Relaxed structures from a DFT study of one NO molecule in fluorosilicate glass (SiOF) with 7% F (modelled as Si36F8O68)

They can include metastable forms, forms that only their symmetry keeps from distorting, and reference structures, such as a clean host or a free molecule. Many lattices were held, and may come from another functional. Learned potentials proposed many of the starting structures, and made any amorphous part.

A cell of the film with one added NO (8 F, 1 N, 69 O and 36 Si atoms, net moment 1 μB), relaxed in r2SCAN+rVV10:
114
Lattice="11.8931 -0.1358 -0.2051 -0.1372 11.8298 0.1637 -0.206 0.1629 12.0272" pbc="T T T"
F 10.085 0.411 0.008
O 5.887 3.291 0.047
O 11.105 3.773 0.186
Si 0.651 3.226 0.661
O 0.475 1.627 0.812
F 3.152 11.765 0.787
O 7.148 8.011 0.862
O 6.109 5.604 1.278
O 2.341 7.022 1.323
Si 5.581 4.078 1.422
O 3.993 4.041 1.766
O 1.305 3.885 1.963
Si 6.575 6.988 1.964
Si 3.342 11.423 2.312
O 4.258 10.097 2.422
O 6.407 3.356 2.607
O 5.275 7.659 2.641
F 9.89 2.12 2.79
Si 2.696 4.088 2.752
O 4.18 0.865 2.862
Si 2.077 6.965 2.913
O 1.909 11.127 2.965
O 11.656 0.318 3.097
O 7.717 6.716 3.082
O 0.5 7.164 3.201
Si 4.38 8.779 3.357
O 11.685 9.551 3.371
O 2.613 5.538 3.465
O 2.915 8.154 3.64
O 2.764 2.893 3.84
Si 10.565 1.196 3.878
Si 11.566 8.047 3.942
Si 0.583 11.054 3.868
O 10.018 7.618 4.005
Si 3.841 1.738 4.195
Si 6.54 3.017 4.169
O 7.633 1.875 4.413
Si 8.472 7.362 4.363
O 9.503 0.186 4.585
O 7.73 8.741 4.749
O 5.146 2.479 4.756
O 5.079 9.187 4.758
O 6.824 11.162 4.856
O 11.237 2.136 4.983
O 6.968 4.336 4.98
Si 8.004 0.49 5.12
O 3.306 0.738 5.319
Si 6.523 9.644 5.299
O 0.951 11.194 5.446
O 0.398 8.16 5.583
F 9.468 4.056 5.692
O 8.377 6.391 5.659
Si 8.121 4.837 5.98
Si 2.047 0.29 6.216
O 0.605 4.14 6.513
Si 0.067 2.613 6.579
O 7.943 0.622 6.724
O 1.31 1.605 6.767
F 6.469 9.543 6.878
Si 0.256 8.102 7.176
O 10.762 8.716 7.367
O 7.731 4.498 7.497
O 2.706 5.466 7.492
O 10.975 2.303 7.635
Si 1.102 5.18 7.632
O 0.255 6.548 7.587
O 2.472 11.274 7.613
F 11.309 11.197 7.795
O 1.486 8.832 7.927
Si 8.236 0.027 8.189
O 5.201 4.734 8.16
O 8.895 10.439 8.216
Si 10.423 9.965 8.319
N 4.102 1.79 8.54
Si 3.879 5.535 8.616
Si 2.302 10.052 8.626
Si 6.704 4.583 8.737
F 9.369 6.817 8.702
O 4.309 7.054 8.891
O 9.12 1.089 9.013
Si 10.409 2.052 9.108
O 0.864 4.513 9.095
O 3.77 9.559 9.051
O 6.746 11.639 9.201
O 3.533 1.925 9.548
O 7.132 5.876 9.63
O 6.779 3.263 9.665
O 9.967 3.458 9.778
O 10.868 9.671 9.84
Si 4.242 8.289 9.92
O 3.297 4.892 9.998
Si 8.519 6.621 10.021
O 1.506 10.51 9.957
O 11.454 1.299 10.106
Si 1.734 4.797 10.429
O 8.238 8.076 10.639
O 5.674 8.534 10.577
Si 6.427 11.636 10.787
Si 0.316 10.035 10.936
O 9.369 5.699 11.034
F 4.877 11.373 10.957
O 1.256 6.205 11.072
O 3.188 7.996 11.109
Si 6.914 2.828 11.228
Si 9.641 4.114 11.227
O 6.896 1.217 11.317
Si 7.016 8.807 11.412
O 1.478 3.612 11.465
O 7.229 10.413 11.497
Si 11.403 0.676 11.606
O 0.702 8.68 11.713
O 8.31 3.407 11.823
Si 1.821 7.522 11.813
O 0.022 11.177 12.034

A cell of the film with one added NO (8 F, 1 N, 69 O and 36 Si atoms, net moment 1 μB), relaxed in r2SCAN+rVV10:
114
Lattice="11.8931 -0.1358 -0.2051 -0.1372 11.8298 0.1637 -0.206 0.1629 12.0272" pbc="T T T"
F 10.083 0.405 0.015
O 5.885 3.298 0.051
O 11.102 3.766 0.189
Si 0.649 3.22 0.661
O 0.475 1.621 0.812
F 3.16 11.772 0.786
O 7.134 8.023 0.868
O 6.107 5.61 1.28
O 2.329 7.016 1.33
Si 5.578 4.084 1.426
O 3.99 4.046 1.769
O 1.304 3.88 1.962
Si 6.569 6.994 1.968
Si 3.343 11.426 2.311
O 4.25 10.094 2.422
O 6.403 3.363 2.613
O 5.269 7.657 2.65
F 9.889 2.133 2.801
Si 2.693 4.086 2.754
O 4.186 0.863 2.866
Si 2.068 6.961 2.921
O 1.906 11.139 2.959
O 11.645 0.318 3.087
O 7.714 6.725 3.083
O 0.492 7.16 3.211
Si 4.371 8.779 3.362
O 11.689 9.552 3.364
O 2.604 5.534 3.472
O 2.907 8.152 3.644
O 2.762 2.888 3.838
Si 10.562 1.195 3.879
Si 11.562 8.053 3.945
Si 0.579 11.061 3.86
O 10.012 7.633 4.009
Si 3.841 1.736 4.198
Si 6.536 3.021 4.173
O 7.627 1.877 4.413
Si 8.468 7.368 4.367
O 9.497 0.186 4.581
O 5.142 2.483 4.761
O 7.718 8.74 4.76
O 5.068 9.192 4.762
O 6.818 11.164 4.854
O 11.244 2.122 4.99
O 6.967 4.337 4.987
Si 7.998 0.491 5.118
O 3.309 0.735 5.322
Si 6.512 9.648 5.303
O 0.944 11.206 5.439
O 0.394 8.174 5.586
F 9.47 4.054 5.688
O 8.381 6.391 5.659
Si 8.125 4.837 5.981
Si 2.047 0.286 6.216
O 0.607 4.133 6.513
Si 0.073 2.605 6.585
O 7.939 0.621 6.723
O 1.32 1.603 6.778
F 6.455 9.555 6.882
Si 0.247 8.1 7.178
O 10.753 8.714 7.37
O 7.742 4.5 7.501
O 2.702 5.47 7.491
O 10.979 2.298 7.64
Si 1.098 5.179 7.629
O 0.243 6.541 7.575
O 2.463 11.253 7.603
F 11.299 11.195 7.796
O 1.478 8.816 7.941
O 5.211 4.756 8.143
Si 8.229 0.029 8.189
O 8.886 10.438 8.222
Si 10.414 9.964 8.322
O 4.171 1.812 8.399
Si 3.878 5.529 8.613
Si 2.294 10.043 8.627
Si 6.707 4.592 8.735
F 9.374 6.825 8.711
O 4.287 7.046 8.919
O 9.115 1.089 9.012
Si 10.408 2.047 9.111
O 0.859 4.516 9.093
O 3.764 9.555 9.056
O 6.736 11.649 9.199
N 3.762 1.917 9.486
O 7.135 5.883 9.631
O 6.772 3.273 9.664
O 9.968 3.454 9.78
O 10.861 9.669 9.842
Si 4.24 8.292 9.934
O 3.302 4.847 9.981
Si 8.523 6.623 10.029
O 1.5 10.508 9.957
O 11.449 1.289 10.109
Si 1.74 4.786 10.423
O 5.682 8.537 10.568
O 8.243 8.075 10.655
Si 6.424 11.639 10.787
Si 0.312 10.029 10.937
O 9.371 5.696 11.037
F 4.875 11.366 10.958
O 1.289 6.203 11.061
O 3.201 8.015 11.14
Si 6.906 2.833 11.226
Si 9.639 4.109 11.229
O 6.887 1.222 11.315
Si 7.016 8.812 11.414
O 1.473 3.607 11.462
O 7.231 10.418 11.492
Si 11.401 0.668 11.609
O 0.699 8.67 11.707
O 8.305 3.406 11.821
Si 1.827 7.523 11.818
O 0.019 11.169 12.038

A cell of the film with one added NO (8 F, 1 N, 69 O and 36 Si atoms, net moment 1 μB), relaxed in r2SCAN+rVV10:
114
Lattice="11.8931 -0.1358 -0.2051 -0.1372 11.8298 0.1637 -0.206 0.1629 12.0272" pbc="T T T"
F 10.091 0.404 -0.001
O 5.901 3.287 0.04
O 11.112 3.765 0.194
Si 0.658 3.215 0.663
O 0.479 1.617 0.818
O 7.156 7.985 0.825
F 3.181 11.791 0.79
O 6.124 5.591 1.29
O 2.344 7.011 1.319
Si 5.595 4.065 1.42
O 4.006 4.027 1.762
O 1.32 3.876 1.96
Si 6.589 6.987 1.952
O 8.966 10.225 2.18
N 7.948 10.79 2.222
Si 3.363 11.435 2.313
O 4.266 10.101 2.417
O 6.419 3.333 2.6
O 5.292 7.667 2.621
Si 2.711 4.08 2.749
F 9.884 2.101 2.794
O 4.21 0.865 2.876
Si 2.091 6.957 2.911
O 1.924 11.153 2.958
O 11.653 0.304 3.095
O 7.734 6.737 3.072
O 0.515 7.148 3.21
Si 4.395 8.78 3.346
O 2.634 5.531 3.46
O 2.931 8.15 3.627
O -0.165 9.676 3.567
O 2.776 2.888 3.839
Si 10.565 1.179 3.881
Si 11.586 8.043 3.942
Si 0.601 11.055 3.862
O 10.034 7.629 4.006
Si 3.859 1.74 4.203
Si 6.555 3.011 4.164
O 7.639 1.864 4.417
Si 8.489 7.369 4.361
O 9.508 0.17 4.598
O 5.159 2.49 4.765
O 7.745 8.742 4.764
O 5.091 9.18 4.751
O 6.828 11.156 4.907
O 11.239 2.12 4.984
O 6.994 4.335 4.96
Si 8.013 0.489 5.139
O 3.326 0.745 5.333
Si 6.526 9.628 5.317
O 0.969 11.199 5.44
O 8.394 6.388 5.65
O 0.409 8.16 5.588
F 9.489 4.056 5.689
Si 8.139 4.834 5.97
Si 2.059 0.292 6.218
O 0.59 4.136 6.511
Si 0.068 2.605 6.579
O 7.969 0.649 6.741
O 1.323 1.61 6.764
F 6.456 9.501 6.893
Si 0.258 8.1 7.179
O 10.758 8.707 7.368
O 7.74 4.487 7.484
O 2.708 5.437 7.483
O 10.979 2.284 7.637
Si 1.101 5.17 7.629
O 0.266 6.545 7.59
O 2.476 11.276 7.618
F 11.312 11.189 7.787
O 1.481 8.838 7.933
O 5.214 4.727 8.145
Si 8.248 0.033 8.198
O 8.897 10.439 8.217
Si 10.425 9.96 8.317
Si 3.881 5.505 8.607
Si 2.305 10.054 8.628
Si 6.714 4.569 8.726
F 9.396 6.778 8.697
O 4.288 7.029 8.89
O 9.134 1.079 9.039
O 3.772 9.544 9.042
Si 10.424 2.043 9.116
O 0.861 4.504 9.092
O 6.744 11.65 9.19
O 7.145 5.86 9.62
O 6.79 3.249 9.656
O 9.987 3.453 9.781
O 10.873 9.67 9.838
Si 4.24 8.272 9.908
O 3.302 4.845 9.983
Si 8.534 6.603 10.011
O 1.515 10.506 9.965
O 11.473 1.291 10.11
Si 1.74 4.778 10.422
O 5.682 8.513 10.543
O 8.251 8.067 10.607
Si 6.423 11.629 10.775
Si 0.322 10.026 10.936
F 4.874 11.367 10.945
O 9.372 5.689 11.041
O 1.278 6.191 11.063
O 3.199 7.994 11.113
Si 6.924 2.816 11.221
Si 9.651 4.104 11.23
O 6.898 1.204 11.316
Si 7.021 8.788 11.379
O 1.478 3.596 11.459
O 7.228 10.396 11.466
Si 11.414 0.665 11.609
O 0.705 8.664 11.704
O 8.322 3.388 11.817
Si 1.83 7.512 11.808
O 0.027 11.163 12.04

A cell of the film with one added NO (8 F, 1 N, 69 O and 36 Si atoms, net moment 1 μB), relaxed in r2SCAN+rVV10:
114
Lattice="11.8931 -0.1358 -0.2051 -0.1372 11.8298 0.1637 -0.206 0.1629 12.0272" pbc="T T T"
F 10.076 0.459 -0.047
O 5.891 3.294 0.045
O 11.108 3.77 0.181
Si 0.652 3.222 0.66
O 0.475 1.623 0.806
F 3.168 11.77 0.797
O 7.092 8.014 0.857
O 6.097 5.599 1.291
O 2.339 7.024 1.329
Si 5.577 4.071 1.424
N 9.476 9.935 1.598
O 3.989 4.025 1.764
O 1.301 3.88 1.965
Si 6.557 6.987 1.972
O 8.697 10.436 2.305
Si 3.351 11.424 2.321
O 4.25 10.086 2.433
O 6.404 3.345 2.607
O 5.263 7.643 2.671
F 9.868 2.106 2.804
Si 2.694 4.078 2.751
O 4.201 0.856 2.877
Si 2.076 6.956 2.919
O 1.91 11.153 2.969
O 11.626 0.294 3.086
O 7.717 6.725 3.073
O 0.496 7.143 3.207
Si 4.37 8.773 3.376
O 11.718 9.538 3.375
O 2.618 5.529 3.464
O 2.903 8.149 3.653
O 2.758 2.879 3.835
Si 10.56 1.188 3.886
Si 11.57 8.036 3.943
Si 0.585 11.059 3.867
O 10.011 7.645 3.986
Si 3.845 1.736 4.201
Si 6.539 3.009 4.168
O 7.617 1.854 4.407
Si 8.475 7.356 4.361
O 9.514 0.196 4.636
O 5.139 2.493 4.764
O 7.715 8.712 4.785
O 5.069 9.189 4.775
O 6.836 11.144 4.882
O 11.269 2.136 4.964
O 6.981 4.325 4.977
Si 8.001 0.485 5.138
O 3.313 0.739 5.33
Si 6.515 9.63 5.323
O 0.944 11.216 5.446
O 8.418 6.363 5.642
O 0.388 8.139 5.589
F 9.472 4.013 5.7
Si 8.137 4.818 5.977
Si 2.046 0.299 6.221
O 0.595 4.152 6.514
Si 0.073 2.62 6.572
O 7.925 0.64 6.74
O 1.325 1.624 6.772
F 6.449 9.53 6.901
Si 0.246 8.101 7.182
O 10.75 8.718 7.362
O 7.739 4.5 7.498
O 2.702 5.461 7.494
O 10.97 2.299 7.618
Si 1.098 5.182 7.639
O 0.251 6.551 7.61
O 2.461 11.28 7.618
F 11.3 11.196 7.8
O 1.476 8.84 7.922
O 5.211 4.748 8.147
Si 8.233 0.034 8.197
O 8.883 10.441 8.215
Si 10.411 9.964 8.319
Si 3.879 5.524 8.614
Si 2.291 10.057 8.627
Si 6.708 4.585 8.734
F 9.36 6.838 8.704
O 4.286 7.046 8.905
O 9.132 1.083 9.019
O 3.758 9.558 9.047
Si 10.419 2.052 9.098
O 0.863 4.509 9.1
O 6.741 11.654 9.208
O 7.136 5.872 9.635
O 6.776 3.261 9.66
O 9.974 3.456 9.771
O 10.854 9.661 9.839
Si 4.234 8.292 9.919
O 3.304 4.858 9.989
Si 8.52 6.624 10.027
O 1.493 10.503 9.96
O 11.481 1.307 10.085
Si 1.743 4.79 10.429
O 5.676 8.544 10.548
O 8.234 8.071 10.661
Si 6.421 11.642 10.793
Si 0.302 10.027 10.937
O 9.382 5.7 11.027
F 4.871 11.386 10.964
O 1.28 6.203 11.069
O 3.194 8.013 11.126
Si 6.917 2.831 11.225
Si 9.647 4.114 11.219
O 6.9 1.22 11.326
Si 7.001 8.806 11.41
O 1.485 3.608 11.468
O 7.22 10.413 11.497
Si 11.408 0.683 11.585
O 0.694 8.673 11.714
O 8.312 3.414 11.815
Si 1.825 7.526 11.817
O 0.006 11.178 12.026

A cell of the film with one added NO (8 F, 1 N, 69 O and 36 Si atoms, net moment 1 μB), relaxed in r2SCAN+rVV10:
114
Lattice="11.8931 -0.1358 -0.2051 -0.1372 11.8298 0.1637 -0.206 0.1629 12.0272" pbc="T T T"
F 10.08 0.413 0.006
O 5.91 3.303 0.062
O 11.13 3.754 0.174
Si 0.674 3.201 0.652
O 0.485 1.605 0.805
F 3.157 11.79 0.793
O 7.131 8.034 0.868
O 6.157 5.606 1.305
O 2.332 7.023 1.321
Si 5.605 4.088 1.438
O 4.013 4.076 1.766
O 1.337 3.847 1.957
Si 6.573 7.011 1.976
Si 3.353 11.432 2.313
O 4.265 10.102 2.409
O 6.403 3.346 2.627
O 5.25 7.652 2.632
F 9.871 2.024 2.743
N 9.413 4.63 2.652
Si 2.716 4.097 2.752
O 4.192 0.867 2.873
Si 2.064 6.975 2.91
O 10.519 4.841 2.951
O 1.924 11.124 2.969
O 11.692 0.325 3.126
O 7.705 6.799 3.114
O 0.488 7.186 3.195
Si 4.371 8.785 3.349
O 11.687 9.562 3.379
O 2.592 5.546 3.462
O 2.904 8.167 3.633
Si 10.559 1.167 3.879
O 2.821 2.919 3.856
Si 0.607 11.049 3.881
O 10.011 7.652 4.038
Si 11.564 8.06 3.952
Si 3.871 1.74 4.21
Si 6.568 3.02 4.187
O 7.69 1.902 4.427
Si 8.464 7.412 4.407
O 9.505 0.149 4.586
O 5.077 9.196 4.746
O 5.194 2.439 4.786
O 7.737 8.79 4.819
O 6.798 11.2 4.849
O 11.184 2.156 4.972
O 6.969 4.348 5
Si 8.012 0.495 5.12
O 3.315 0.749 5.332
Si 6.499 9.685 5.312
O 0.981 11.169 5.458
O 0.412 8.158 5.585
F 9.482 4.096 5.719
O 8.361 6.417 5.682
Si 8.123 4.859 5.995
Si 2.051 0.297 6.221
O 0.579 4.15 6.505
Si 0.041 2.623 6.561
O 7.952 0.62 6.724
O 1.29 1.618 6.723
F 6.405 9.615 6.891
Si 0.261 8.111 7.177
O 10.756 8.715 7.355
O 7.741 4.508 7.512
O 2.706 5.448 7.48
O 10.969 2.294 7.629
Si 1.099 5.179 7.627
O 0.27 6.559 7.599
O 2.466 11.311 7.642
F 11.292 11.197 7.79
O 1.482 8.859 7.924
O 5.214 4.749 8.149
Si 8.232 0.026 8.191
O 8.882 10.431 8.222
Si 10.412 9.96 8.313
Si 3.878 5.525 8.605
Si 2.3 10.071 8.635
Si 6.707 4.587 8.746
F 9.373 6.821 8.72
O 4.285 7.05 8.888
O 9.119 1.084 9.017
Si 10.409 2.047 9.105
O 0.863 4.507 9.088
O 3.766 9.563 9.052
O 6.734 11.657 9.195
O 7.136 5.873 9.649
O 6.774 3.264 9.669
O 9.977 3.456 9.773
O 10.861 9.659 9.83
Si 4.233 8.287 9.916
O 3.302 4.866 9.982
Si 8.525 6.616 10.039
O 1.501 10.507 9.972
O 11.454 1.288 10.102
Si 1.742 4.78 10.42
O 5.67 8.522 10.568
O 8.238 8.069 10.659
Si 6.416 11.642 10.782
Si 0.304 10.02 10.935
O 9.38 5.691 11.046
F 4.866 11.383 10.952
O 1.268 6.184 11.073
O 3.181 7.997 11.109
Si 6.923 2.828 11.232
Si 9.656 4.104 11.228
O 6.888 1.218 11.321
Si 7.006 8.809 11.409
O 1.496 3.587 11.451
O 7.218 10.414 11.48
Si 11.399 0.662 11.601
O 0.686 8.658 11.701
O 8.329 3.387 11.817
Si 1.816 7.512 11.808
O 0.001 11.157 12.036

A cell of the film with one added NO (8 F, 1 N, 69 O and 36 Si atoms, net moment 1 μB), relaxed in r2SCAN+rVV10:
114
Lattice="11.8931 -0.1358 -0.2051 -0.1372 11.8298 0.1637 -0.206 0.1629 12.0272" pbc="T T T"
F 10.103 0.409 0.036
O 5.917 3.308 0.07
O 11.157 3.726 0.131
F 3.324 -0.029 0.622
Si 0.701 3.188 0.627
O 0.52 1.593 0.808
O 7.122 8.054 0.905
O 6.153 5.62 1.302
O 2.306 7.038 1.327
Si 5.617 4.098 1.444
O 4.031 4.07 1.797
O 1.35 3.878 1.916
Si 6.541 7.024 1.996
O 9.667 4.971 2.254
Si 3.354 11.458 2.312
O 4.242 10.116 2.441
O 6.444 3.372 2.627
O 5.189 7.65 2.609
Si 2.709 4.102 2.749
F 9.847 2.088 2.806
O 4.203 0.891 2.869
Si 2.039 6.975 2.915
O 1.908 11.189 2.946
O 11.632 0.311 3.095
N 10.486 4.809 3.068
O 7.631 6.814 3.171
O 0.455 7.158 3.199
O 11.72 9.557 3.344
Si 4.338 8.784 3.358
O 2.584 5.55 3.463
O 2.863 8.177 3.642
O 2.765 2.908 3.841
Si 10.542 1.172 3.891
Si 11.544 8.069 3.935
Si 0.592 11.07 3.853
O 9.978 7.707 3.997
Si 3.85 1.762 4.2
Si 6.554 3.033 4.189
O 7.626 1.872 4.433
Si 8.457 7.407 4.428
O 9.481 0.161 4.597
O 5.146 2.518 4.764
O 5.065 9.16 4.754
O 7.723 8.755 4.919
O 6.785 11.166 4.862
O 11.226 2.114 4.989
O 7.001 4.344 5.004
Si 7.982 0.478 5.129
O 3.324 0.753 5.322
Si 6.471 9.661 5.349
O 0.967 11.202 5.43
O 0.376 8.165 5.574
F 9.485 4.013 5.736
O 8.447 6.377 5.679
Si 8.158 4.832 6.007
Si 2.061 0.29 6.209
O 0.606 4.13 6.507
Si 0.069 2.603 6.576
O 7.924 0.611 6.733
O 1.322 1.605 6.758
F 6.333 9.628 6.925
Si 0.253 8.097 7.168
O 10.755 8.7 7.367
O 7.761 4.508 7.525
O 2.719 5.457 7.479
O 10.989 2.281 7.638
Si 1.114 5.172 7.62
O 0.268 6.541 7.574
O 2.481 11.268 7.604
F 11.277 11.187 7.776
O 1.489 8.831 7.906
O 5.23 4.752 8.143
O 8.866 10.413 8.207
Si 10.4 9.952 8.308
Si 8.087 11.842 8.357
Si 3.895 5.528 8.602
Si 2.3 10.048 8.617
F 9.364 6.848 8.734
Si 6.718 4.586 8.752
O 4.307 7.049 8.896
O 9.131 1.059 9.01
Si 10.412 2.032 9.106
O 0.878 4.507 9.084
O 3.762 9.552 9.064
O 6.735 11.65 9.211
O 6.777 3.262 9.675
O 7.143 5.869 9.662
O 9.958 3.444 9.756
O 10.84 9.67 9.832
Si 4.239 8.282 9.929
O 1.484 10.499 9.939
O 3.32 4.863 9.976
O 11.453 1.288 10.116
Si 8.527 6.617 10.056
Si 1.762 4.767 10.414
O 5.669 8.527 10.593
O 8.234 8.058 10.7
Si 6.422 11.642 10.798
Si 0.298 10.015 10.918
O 9.401 5.685 11.04
F 4.872 11.383 10.969
O 1.28 6.16 11.086
O 3.183 7.981 11.116
Si 6.93 2.831 11.239
Si 9.666 4.095 11.215
O 6.897 1.221 11.332
O 1.528 3.558 11.427
Si 7.004 8.811 11.439
O 7.225 10.416 11.498
Si 11.416 0.655 11.612
O 0.678 8.643 11.667
O 8.337 3.393 11.822
Si 1.811 7.502 11.806
O 0.017 11.147 12.029

A cell of the film with one added NO (8 F, 1 N, 69 O and 36 Si atoms, net moment 1 μB), relaxed in r2SCAN+rVV10:
114
Lattice="11.8931 -0.1358 -0.2051 -0.1372 11.8298 0.1637 -0.206 0.1629 12.0272" pbc="T T T"
F 10.096 0.357 0.048
O 5.898 3.29 0.04
O 11.1 3.752 0.202
F 3.354 -0.017 0.638
Si 0.649 3.207 0.664
O 0.475 1.61 0.839
O 7.15 8.018 0.85
O 6.122 5.604 1.279
O 2.335 7.025 1.344
Si 5.595 4.076 1.417
O 4.005 4.033 1.758
O 1.317 3.889 1.947
N 7.783 0.264 1.99
Si 6.584 6.994 1.958
O 6.885 11.233 1.96
Si 3.368 11.438 2.324
O 4.219 10.073 2.43
O 6.415 3.348 2.602
O 5.286 7.66 2.641
Si 2.706 4.071 2.741
O 4.249 0.84 2.904
F 9.9 2.171 2.856
Si 2.084 6.944 2.935
O 1.912 11.208 2.951
O 11.612 0.299 3.081
O 7.732 6.73 3.072
O 0.51 7.137 3.239
Si 4.38 8.766 3.369
O 2.628 5.513 3.47
O -0.147 9.681 3.545
O 2.926 8.125 3.669
O 2.759 2.856 3.807
Si 10.559 1.188 3.901
Si 11.583 8.058 3.943
Si 0.59 11.076 3.85
O 10.027 7.657 3.989
Si 3.858 1.737 4.208
Si 6.541 3.024 4.168
O 7.599 1.852 4.419
Si 8.489 7.369 4.356
O 9.498 0.186 4.617
O 5.134 2.532 4.766
O 7.731 8.733 4.763
O 5.083 9.184 4.764
O 11.272 2.083 5.016
O 7.002 4.341 4.962
O 6.82 11.15 4.96
Si 8.004 0.493 5.157
O 3.33 0.751 5.347
Si 6.521 9.616 5.337
O 0.957 11.227 5.428
O 8.424 6.381 5.642
O 0.386 8.2 5.598
F 9.49 4.032 5.699
Si 8.151 4.832 5.971
Si 2.062 0.285 6.224
O 0.597 4.113 6.53
Si 0.082 2.58 6.614
O 7.976 0.681 6.755
O 1.343 1.594 6.814
F 6.454 9.456 6.91
Si 0.242 8.096 7.187
O 10.746 8.699 7.396
O 7.74 4.499 7.485
O 2.698 5.443 7.493
Si 1.093 5.168 7.634
O 0.244 6.533 7.56
O 2.479 11.233 7.598
O 10.984 2.261 7.664
F 11.312 11.182 7.788
O 1.471 8.808 7.954
O 5.208 4.726 8.141
Si 8.24 0.039 8.203
O 8.891 10.447 8.217
Si 10.418 9.964 8.33
Si 3.874 5.496 8.614
Si 2.302 10.031 8.631
Si 6.709 4.577 8.722
F 9.403 6.766 8.722
O 4.285 7.015 8.913
O 9.118 1.074 9.066
Si 10.414 2.031 9.139
O 0.846 4.522 9.103
O 3.767 9.525 9.053
O 6.72 11.645 9.165
O 7.135 5.868 9.618
O 6.788 3.259 9.652
O 9.983 3.449 9.788
Si 4.239 8.26 9.928
O 10.862 9.691 9.855
O 3.295 4.824 9.985
Si 8.527 6.594 10.026
O 1.511 10.502 9.962
O 11.452 1.276 10.142
Si 1.735 4.769 10.431
O 8.251 8.056 10.63
O 5.681 8.5 10.561
Si 6.404 11.617 10.751
Si 0.324 10.023 10.942
F 4.861 11.334 10.935
O 9.348 5.672 11.063
O 1.287 6.175 11.097
O 3.2 7.986 11.135
Si 6.912 2.81 11.213
Si 9.639 4.089 11.24
O 6.863 1.201 11.278
Si 7.022 8.791 11.388
O 7.237 10.398 11.431
O 1.461 3.573 11.451
Si 11.412 0.646 11.639
O 0.7 8.653 11.696
O 8.315 3.356 11.821
Si 1.829 7.507 11.827
O 0.05 11.156 12.058

A cell of the film with one added NO (8 F, 1 N, 69 O and 36 Si atoms, net moment 1 μB), relaxed in r2SCAN+rVV10:
114
Lattice="11.8931 -0.1358 -0.2051 -0.1372 11.8298 0.1637 -0.206 0.1629 12.0272" pbc="T T T"
F 10.091 0.369 0.033
O 5.895 3.288 0.038
O 11.099 3.763 0.205
F 3.326 0.006 0.638
Si 0.645 3.213 0.67
O 0.467 1.617 0.839
O 7.173 7.985 0.828
O 6.123 5.592 1.291
O 2.33 7.015 1.339
Si 5.592 4.066 1.419
O 4.003 4.025 1.76
O 7.933 0.134 1.98
O 1.314 3.886 1.957
Si 6.588 6.99 1.95
N 7.033 11.097 1.999
Si 3.355 11.447 2.318
O 4.208 10.083 2.407
O 6.413 3.328 2.6
O 5.284 7.674 2.604
Si 2.707 4.07 2.746
F 9.877 2.141 2.842
O 4.24 0.843 2.904
Si 2.087 6.944 2.931
O 1.905 11.207 2.955
O 11.606 0.294 3.093
O 7.725 6.741 3.078
O 0.513 7.135 3.241
Si 4.382 8.775 3.343
O 2.633 5.516 3.469
O -0.151 9.675 3.553
O 2.931 8.129 3.654
O 2.763 2.861 3.818
Si 10.549 1.184 3.904
Si 11.583 8.051 3.949
Si 0.585 11.071 3.857
O 10.028 7.645 3.996
Si 3.858 1.736 4.212
Si 6.542 3.023 4.169
O 7.613 1.867 4.435
Si 8.485 7.379 4.359
O 9.492 0.184 4.631
O 5.091 9.19 4.735
O 5.14 2.52 4.771
O 7.745 8.755 4.758
O 11.256 2.1 5.007
O 6.992 4.352 4.951
O 6.81 11.167 4.953
Si 7.998 0.501 5.17
O 3.326 0.75 5.35
Si 6.521 9.628 5.321
O 0.956 11.22 5.435
O 8.398 6.397 5.649
O 0.387 8.191 5.603
F 9.483 4.056 5.689
Si 8.136 4.843 5.966
Si 2.056 0.288 6.226
O 0.588 4.121 6.53
Si 0.071 2.589 6.605
O 7.959 0.677 6.768
O 1.33 1.6 6.8
F 6.443 9.462 6.894
Si 0.241 8.098 7.192
O 10.744 8.702 7.398
O 7.729 4.492 7.477
O 2.695 5.445 7.496
Si 1.089 5.17 7.638
O 0.244 6.537 7.576
O 2.472 11.247 7.608
O 10.974 2.266 7.657
F 11.309 11.186 7.793
O 1.469 8.818 7.956
O 5.202 4.724 8.146
Si 8.236 0.038 8.215
O 8.889 10.448 8.223
Si 10.416 9.966 8.333
Si 3.871 5.499 8.617
Si 2.299 10.039 8.636
Si 6.704 4.57 8.721
F 9.398 6.752 8.699
O 4.283 7.019 8.915
O 9.118 1.077 9.069
Si 10.414 2.036 9.136
O 0.846 4.514 9.104
O 3.764 9.533 9.055
O 6.724 11.641 9.188
O 7.136 5.86 9.616
O 6.785 3.251 9.651
O 9.984 3.453 9.789
Si 4.237 8.266 9.927
O 10.862 9.69 9.857
O 3.293 4.829 9.989
Si 8.528 6.593 10.01
O 1.51 10.507 9.968
O 11.457 1.283 10.136
Si 1.732 4.773 10.432
O 8.251 8.062 10.597
O 5.681 8.511 10.557
Si 6.411 11.617 10.775
Si 0.321 10.028 10.946
F 4.868 11.336 10.963
O 9.354 5.682 11.052
O 1.281 6.185 11.083
O 3.2 7.991 11.137
Si 6.913 2.812 11.215
Si 9.64 4.098 11.238
O 6.875 1.202 11.298
Si 7.029 8.785 11.378
O 1.46 3.584 11.46
O 7.244 10.393 11.452
Si 11.409 0.654 11.633
O 0.701 8.66 11.703
O 8.313 3.372 11.818
Si 1.827 7.51 11.824
O 0.043 11.162 12.059
